Relaxed crystal structures

TaV2B4 (Immm), relaxed in PBE:
{"group": "Immm", "cell": {"a": 3.161, "b": 13.401, "c": 3.038}, "sites": [["Ta", "2c", 0.5, 0.5, 0], ["V", "4g", 0, 0.1881, 0], ["B", "4g", 0, 0.3596, 0], ["B", "4h", 0, 0.4307, 0.5]]}

ScTiTaB6 (P-6m2), relaxed in PBE:
{"group": "P-6m2", "cell": {"a": 5.332, "c": 3.344}, "sites": [["Ta", "1a", 0, 0, 0], ["Ti", "1c", "1/3", "2/3", 0], ["Sc", "1e", "2/3", "1/3", 0], ["B", "6m", 0.3326, -0.0025, 0.5]]}

Hf2TaB6 (P6/mmm), relaxed in PBE:
{"group": "P6/mmm", "cell": {"a": 3.131, "c": 10.268}, "sites": [["Ta", "1a", 0, 0, 0], ["Hf", "2e", 0, 0, 0.3291], ["B", "4h", "1/3", "2/3", 0.161], ["B", "2d", "1/3", "2/3", 0.5]]}

TiTaAlB6 (P-6m2), relaxed in PBE:
{"group": "P-6m2", "cell": {"a": 5.262, "c": 3.272}, "sites": [["Ta", "1a", 0, 0, 0], ["Ti", "1c", "1/3", "2/3", 0], ["Al", "1e", "2/3", "1/3", 0], ["B", "6m", 0.3368, 0.0012, 0.5]]}

ScTaB4 (Pmmm), relaxed in PBE:
{"group": "Pmmm", "cell": {"a": 3.098, "b": 5.383, "c": 3.391}, "sites": [["Ta", "1a", 0, 0, 0], ["Sc", "1f", 0.5, 0.5, 0], ["B", "2n", 0, 0.332, 0.5], ["B", "2p", 0.5, 0.1659, 0.5]]}
